Relaxed structures: Fm-3m Au(110) on I-42d CdSnP2(110)

4 cells of Au(110) on 1 of CdSnP2(110), with [1-11] along [1-11]; the film is strained by +1.7% and −0.6% in the plane and −0.8% along its normal. The learned potential PET-MAD placed the film on the substrate, for up to three pairs of terminations. DFT then relaxed up to 6 Å on each side of the interface, with the rest of the substrate held and the rest of the film rigid, and the same atoms of each slab alone.

The interface (32 Au, 11 Cd, 22 P and 11 Sn atoms), relaxed in r2SCAN+rVV10:
76
Lattice="7.1345 0 0 -2.2365 6.7749 0 0 0 48" pbc="T T F"
P 2.388 6.079 7.372
P -0.136 2.598 7.645
Cd 2.161 3.69 8.146
Sn 6.722 0.167 8.169
Cd 1.385 6.757 9.682
Sn 5.981 3.425 9.799
P -1.054 5.945 9.794
P 3.621 2.551 9.881
Cd 7.121 0.014 11.942
P 0.04 2.584 11.875
Sn 2.427 3.386 11.93
P 2.462 5.911 11.908
Sn 3.567 0 13.999
P 3.601 2.514 13.967
Cd -1.118 3.388 13.999
P -1.046 5.955 14.032
Sn 0 0 16.09
P 0.034 2.514 16.122
Cd 2.449 3.388 16.09
P 2.521 5.955 16.057
P -1.084 5.902 18.147
Cd 3.567 0 18.18
P 3.64 2.567 18.212
Sn -1.118 3.388 18.18
P 0.072 2.567 20.237
Cd 0 0 20.27
Sn 2.449 3.388 20.27
P 2.483 5.902 20.302
P 3.601 2.514 22.327
Sn 3.567 0 22.36
Cd -1.118 3.388 22.36
P -1.046 5.955 22.392
P 2.551 5.92 24.394
Sn 0.015 0.015 24.462
P -0.001 2.527 24.479
Cd 2.419 3.36 24.454
Sn 5.904 3.403 26.498
P -1.059 5.92 26.535
Cd 1.379 6.768 26.482
P 3.557 2.535 26.597
Cd 7.058 0.057 28.584
P -0.046 2.628 28.572
P 2.415 5.847 28.688
Sn 2.451 3.284 28.765
Au -0.955 3.352 30.613
Au 3.907 5.005 30.599
Au 1.459 6.705 30.64
Au 1.491 1.58 30.725
Au 6.151 0.785 31.991
Au 3.818 2.502 32.003
Au -0.927 5.852 32.011
Au 1.436 4.174 32.056
Au 1.343 1.645 33.54
Au -0.997 3.346 33.451
Au 3.79 5.047 33.492
Au 1.446 6.754 33.457
Au 6.052 0.813 34.894
Au 3.728 2.514 34.902
Au 1.378 4.215 34.902
Au -0.964 5.885 34.919
Au 1.317 1.661 36.358
Au -1.025 3.355 36.358
Au 3.766 5.048 36.358
Au 1.424 6.742 36.358
Au 6.056 0.81 37.751
Au 3.713 2.504 37.751
Au 1.37 4.198 37.751
Au -0.972 5.892 37.751
Au 1.319 1.654 39.339
Au -1.024 3.348 39.339
Au 3.768 5.042 39.339
Au 1.425 6.736 39.339
Au 6.06 0.806 40.57
Au 3.717 2.5 40.57
Au 1.374 4.194 40.57
Au -0.968 5.888 40.57

The slab of I-42d CdSnP2(110) alone (11 Cd, 22 P and 11 Sn atoms), relaxed in r2SCAN+rVV10:
44
Lattice="7.1345 0 0 -2.2365 6.7749 0 0 0 35.84" pbc="T T F"
P 2.388 6.079 7.108
P -0.136 2.598 7.381
Sn 6.722 0.167 7.905
Cd 2.161 3.69 7.882
Cd 1.385 6.757 9.418
Sn 5.981 3.425 9.535
P -1.054 5.945 9.53
P 3.621 2.551 9.617
P 0.04 2.584 11.611
P 2.462 5.911 11.644
Cd 7.121 0.014 11.678
Sn 2.427 3.386 11.666
Sn 3.567 0 13.736
P 3.601 2.514 13.703
Cd -1.118 3.388 13.736
P -1.046 5.955 13.768
Sn 0 0 15.826
Cd 2.449 3.388 15.826
P 2.521 5.955 15.793
P 0.034 2.514 15.859
Cd 3.567 0 17.916
P 3.64 2.567 17.948
Sn -1.118 3.388 17.916
P -1.084 5.902 17.883
Cd 0 0 20.006
P 0.072 2.567 19.973
Sn 2.449 3.388 20.006
P 2.483 5.902 20.038
Sn 3.567 0 22.096
P 3.601 2.514 22.063
Cd -1.118 3.388 22.096
P -1.046 5.955 22.129
Sn -0.002 0.019 24.168
P 0.008 2.536 24.223
Cd 2.426 3.393 24.158
P 2.51 5.971 24.185
P -1.075 5.922 26.222
P 3.614 2.514 26.302
Sn 5.976 3.405 26.301
Cd 1.371 6.708 26.421
Cd 6.75 0.185 27.946
Sn 2.16 3.738 27.913
P -0.057 2.702 28.449
P 2.329 5.995 28.745

The strained slab of Fm-3m Au(110) alone (32 Au atoms), relaxed in r2SCAN+rVV10:
32
Lattice="7.1345 0 0 -2.2365 6.7749 0 0 0 23.04" pbc="T T F"
Au 1.324 1.673 6.606
Au -1.018 3.369 6.606
Au 3.771 5.058 6.606
Au 1.427 6.75 6.606
Au 6.06 0.826 7.827
Au 3.72 2.518 7.83
Au 1.376 4.212 7.836
Au -0.969 5.908 7.834
Au 1.32 1.675 9.411
Au -1.024 3.367 9.411
Au 3.77 5.063 9.411
Au 1.428 6.758 9.411
Au 6.059 0.829 10.775
Au 3.715 2.523 10.776
Au 1.372 4.217 10.775
Au -0.969 5.91 10.775
Au 1.318 1.676 12.26
Au -1.024 3.37 12.26
Au 3.767 5.064 12.26
Au 1.425 6.758 12.26
Au 6.057 0.826 13.654
Au 3.714 2.519 13.654
Au 1.371 4.213 13.654
Au -0.971 5.907 13.654
Au 1.319 1.67 15.241
Au -1.023 3.364 15.241
Au 3.769 5.057 15.241
Au 1.426 6.751 15.241
Au 6.061 0.822 16.473
Au 3.718 2.516 16.473
Au 1.375 4.209 16.473
Au -0.967 5.903 16.473
